Relaxed surfaces of CuAu6Zn2 (P42/mnm)

Miller indices refer to the conventional cell with roughly a = 8.3 Å, c = 4.3 Å. A slab's termination, or an adsorbate's site, needn't be the most stable one. Unless it was free, the lattice is the bulk crystal's, which may come from another functional.

A (301) slab (48 Au, 8 Cu and 16 Zn atoms), relaxed in r2SCAN:
72
Lattice="8.3125 0 0 0 15.0284 0 0 0 21.5433" pbc="T T F"
Au 7.095 1.041 7.188
Au 5.64 3.542 7.23
Au 5.373 8.556 7.188
Au 6.828 11.056 7.23
Au 4.226 0.959 7.262
Cu 0.071 3.396 7.335
Au 2.695 3.409 7.327
Au 4.054 6.01 7.305
Zn 6.767 6.152 7.257
Au 8.242 8.473 7.262
Au 1.462 10.923 7.327
Cu 4.085 10.91 7.335
Au 0.103 13.524 7.305
Zn 5.701 13.666 7.257
Zn 1.518 0.928 7.422
Au 1.145 5.859 7.379
Zn 2.638 8.443 7.422
Au 3.011 13.373 7.379
Zn 5.705 1.981 9.429
Au 7.199 4.552 9.4
Zn 6.764 9.495 9.429
Au 5.269 12.066 9.4
Cu 8.268 6.965 9.489
Cu 4.201 14.479 9.489
Au 0.132 1.956 9.571
Zn 1.58 4.359 9.603
Au 5.592 6.929 9.637
Au 4.024 9.47 9.571
Zn 2.576 11.873 9.603
Au 6.877 14.443 9.637
Au 4.308 4.35 9.797
Au 2.606 6.877 9.758
Au 8.16 11.864 9.797
Au 1.55 14.391 9.758
Au 3.056 1.799 9.856
Au 1.101 9.314 9.856
Au 5.257 0.557 11.687
Au 0.152 5.52 11.746
Au 7.212 8.071 11.687
Au 4.004 13.034 11.746
Au 6.763 2.993 11.785
Au 5.706 10.508 11.785
Au 1.436 2.941 11.906
Zn 5.736 5.511 11.94
Au 2.72 10.455 11.906
Zn 6.733 13.026 11.94
Au 8.18 0.4 11.972
Au 4.289 7.914 11.972
Zn 2.608 0.375 12.114
Cu 4.112 2.905 12.054
Au 3.043 5.318 12.144
Zn 1.549 7.889 12.114
Cu 0.044 10.419 12.054
Au 1.113 12.832 12.144
Zn 6.795 1.428 14.122
Zn 5.674 8.942 14.122
Au 8.21 3.861 14.238
Au 5.301 4.011 14.164
Cu 4.228 6.474 14.208
Au 6.851 6.461 14.216
Au 4.259 11.375 14.238
Au 7.168 11.525 14.164
Au 5.618 13.975 14.216
Cu 8.241 13.988 14.208
Au 4.086 1.397 14.282
Zn 2.611 3.718 14.287
Au 1.484 6.328 14.313
Au 0.07 8.911 14.282
Zn 1.545 11.233 14.287
Au 2.672 13.842 14.313
Au 1.217 1.315 14.356
Au 2.939 8.829 14.356

A (301) slab with O2H added as an adsorbate (48 Au, 8 Cu, 1 H, 2 O and 16 Zn atoms), relaxed in r2SCAN with the first 36 atoms held:
75
Lattice="8.3125 0 0 0 15.0284 0 0 0 21.5433" pbc="T T F"
Au 7.095 1.041 5.938
Au 5.373 8.556 5.938
Au 4.226 0.959 6.012
Au 5.64 3.542 5.98
Zn 6.767 6.152 6.007
Au 8.242 8.473 6.012
Au 6.828 11.056 5.98
Zn 5.701 13.666 6.007
Cu 0.071 3.396 6.085
Au 2.695 3.409 6.077
Au 1.145 5.859 6.129
Au 4.054 6.01 6.055
Au 1.462 10.923 6.077
Cu 4.085 10.91 6.085
Au 3.011 13.373 6.129
Au 0.103 13.524 6.055
Zn 1.518 0.928 6.172
Zn 2.638 8.443 6.172
Au 7.199 4.552 8.15
Au 5.269 12.066 8.15
Zn 5.705 1.981 8.179
Cu 8.268 6.965 8.239
Zn 6.764 9.495 8.179
Cu 4.201 14.479 8.239
Au 0.132 1.956 8.321
Au 4.024 9.47 8.321
Zn 1.58 4.359 8.353
Au 5.592 6.929 8.387
Zn 2.576 11.873 8.353
Au 6.877 14.443 8.387
Au 4.308 4.35 8.547
Au 2.606 6.877 8.508
Au 8.16 11.864 8.547
Au 1.55 14.391 8.508
Au 3.056 1.799 8.606
Au 1.101 9.314 8.606
Au 5.25 0.551 10.426
Au 7.214 8.098 10.413
Au 6.765 2.961 10.468
Au 0.191 5.528 10.498
Au 5.679 10.512 10.538
Au 4.016 13.034 10.497
Zn 5.752 5.517 10.649
Au 2.721 10.479 10.645
Au 8.188 0.414 10.719
Au 1.466 2.983 10.696
Zn 6.739 13.02 10.694
Cu 4.102 2.901 10.814
Au 4.284 7.901 10.775
Zn 1.56 7.952 10.83
Cu 0.029 10.451 10.801
Zn 2.614 0.379 10.859
Au 1.127 12.858 10.883
Au 3.08 5.316 11.04
Au 5.342 4.017 12.82
Zn 6.84 1.351 12.938
Au 8.137 3.769 12.914
Au 6.855 6.485 12.907
Zn 5.639 9.01 12.913
Au 7.14 11.556 12.943
Au 1.379 6.584 12.964
Au 4.249 11.441 13.028
Au 5.639 13.974 12.996
Cu 8.263 13.986 12.966
Au 1.247 1.304 13.11
Au 4.16 1.37 13.058
Cu 4.263 6.648 13.077
Au 2.912 8.982 13.139
Au 8.307 9.024 13.077
Zn 1.517 11.314 13.063
Au 2.685 13.862 13.08
Zn 2.674 3.557 13.219
O 2.34 5.003 14.513
O 3.629 5.666 14.844
H 3.334 6.26 15.551

A (301) slab with O2H added as an adsorbate (48 Au, 8 Cu, 1 H, 2 O and 16 Zn atoms), relaxed in r2SCAN with the first 36 atoms held:
75
Lattice="8.3125 0 0 0 15.0284 0 0 0 21.5433" pbc="T T F"
Au 7.095 1.041 5.938
Au 5.373 8.556 5.938
Au 4.226 0.959 6.012
Au 5.64 3.542 5.98
Zn 6.767 6.152 6.007
Au 8.242 8.473 6.012
Au 6.828 11.056 5.98
Zn 5.701 13.666 6.007
Cu 0.071 3.396 6.085
Au 2.695 3.409 6.077
Au 1.145 5.859 6.129
Au 4.054 6.01 6.055
Au 1.462 10.923 6.077
Cu 4.085 10.91 6.085
Au 3.011 13.373 6.129
Au 0.103 13.524 6.055
Zn 1.518 0.928 6.172
Zn 2.638 8.443 6.172
Au 7.199 4.552 8.15
Au 5.269 12.066 8.15
Zn 5.705 1.981 8.179
Cu 8.268 6.965 8.239
Zn 6.764 9.495 8.179
Cu 4.201 14.479 8.239
Au 0.132 1.956 8.321
Au 4.024 9.47 8.321
Zn 1.58 4.359 8.353
Au 5.592 6.929 8.387
Zn 2.576 11.873 8.353
Au 6.877 14.443 8.387
Au 4.308 4.35 8.547
Au 2.606 6.877 8.508
Au 8.16 11.864 8.547
Au 1.55 14.391 8.508
Au 3.056 1.799 8.606
Au 1.101 9.314 8.606
Au 5.25 0.592 10.412
Au 7.243 8.092 10.409
Au 6.811 2.986 10.538
Au 0.155 5.527 10.496
Au 5.656 10.467 10.479
Au 4.078 13.026 10.497
Au 1.449 2.972 10.639
Zn 5.753 5.516 10.678
Au 4.29 7.944 10.726
Au 2.671 10.471 10.68
Zn 6.84 12.923 10.71
Au 8.152 0.342 10.82
Zn 2.581 0.425 10.788
Cu 4.14 2.941 10.804
Au 3.059 5.356 10.893
Zn 1.559 7.885 10.862
Cu 0.01 10.501 10.867
Au 1.202 12.858 10.962
Zn 6.918 1.495 12.94
Au 5.362 4.076 12.925
Au 6.817 11.279 12.931
Au 5.798 14.02 12.89
Au 2.941 14.113 12.943
Au 8.262 3.895 13.021
Cu 4.24 6.513 12.973
Au 6.872 6.454 12.98
Zn 5.623 8.846 12.952
Au 0.047 8.863 13.027
Au 4.046 11.477 12.997
Au 1.349 1.435 13.101
Au 4.259 1.538 13.092
Zn 2.677 3.798 13.057
Au 1.505 6.34 13.081
Au 2.931 8.855 13.136
Cu 0.116 14.062 13.094
Zn 1.407 11.135 13.178
O 0.612 12.568 14.306
O 1.525 12.941 15.411
H 0.907 12.895 16.153

A (301) slab with O2H added as an adsorbate (48 Au, 8 Cu, 1 H, 2 O and 16 Zn atoms), relaxed in r2SCAN with the first 36 atoms held:
75
Lattice="8.3125 0 0 0 15.0284 0 0 0 21.5433" pbc="T T F"
Au 7.095 1.041 5.938
Au 5.373 8.556 5.938
Au 4.226 0.959 6.012
Au 5.64 3.542 5.98
Zn 6.767 6.152 6.007
Au 8.242 8.473 6.012
Au 6.828 11.056 5.98
Zn 5.701 13.666 6.007
Cu 0.071 3.396 6.085
Au 2.695 3.409 6.077
Au 1.145 5.859 6.129
Au 4.054 6.01 6.055
Au 1.462 10.923 6.077
Cu 4.085 10.91 6.085
Au 3.011 13.373 6.129
Au 0.103 13.524 6.055
Zn 1.518 0.928 6.172
Zn 2.638 8.443 6.172
Au 7.199 4.552 8.15
Au 5.269 12.066 8.15
Zn 5.705 1.981 8.179
Cu 8.268 6.965 8.239
Zn 6.764 9.495 8.179
Cu 4.201 14.479 8.239
Au 0.132 1.956 8.321
Au 4.024 9.47 8.321
Zn 1.58 4.359 8.353
Au 5.592 6.929 8.387
Zn 2.576 11.873 8.353
Au 6.877 14.443 8.387
Au 4.308 4.35 8.547
Au 2.606 6.877 8.508
Au 8.16 11.864 8.547
Au 1.55 14.391 8.508
Au 3.056 1.799 8.606
Au 1.101 9.314 8.606
Au 5.253 0.577 10.422
Au 7.211 8.077 10.403
Au 3.938 13.066 10.448
Au 6.786 2.998 10.533
Au 0.145 5.524 10.499
Au 5.633 10.499 10.522
Au 1.437 2.979 10.641
Zn 5.737 5.514 10.689
Au 4.274 7.939 10.713
Au 2.646 10.495 10.681
Zn 6.734 12.971 10.693
Au 8.179 0.39 10.762
Zn 2.585 0.451 10.819
Cu 4.125 2.928 10.804
Zn 1.552 7.866 10.842
Cu 8.304 10.457 10.83
Au 3.05 5.344 10.884
Au 1.048 12.838 11.066
Zn 6.852 1.504 12.898
Au 5.333 4.042 12.934
Zn 5.639 8.831 12.904
Au 6.816 11.268 12.906
Au 5.645 14.014 12.9
Au 8.228 3.897 13.027
Au 6.86 6.429 12.991
Cu 4.239 6.488 12.967
Au 0.089 8.8 12.959
Au 4.059 11.526 12.999
Au 2.771 14.058 12.978
Au 1.324 1.476 13.123
Au 4.187 1.497 13.08
Zn 2.664 3.81 13.08
Au 1.516 6.3 13.095
Au 2.954 8.833 13.106
Cu 8.253 14.253 13.075
Zn 1.509 11.111 13.185
O 0.189 11.731 14.508
O 0.285 13.179 14.807
H 7.879 13.264 15.452
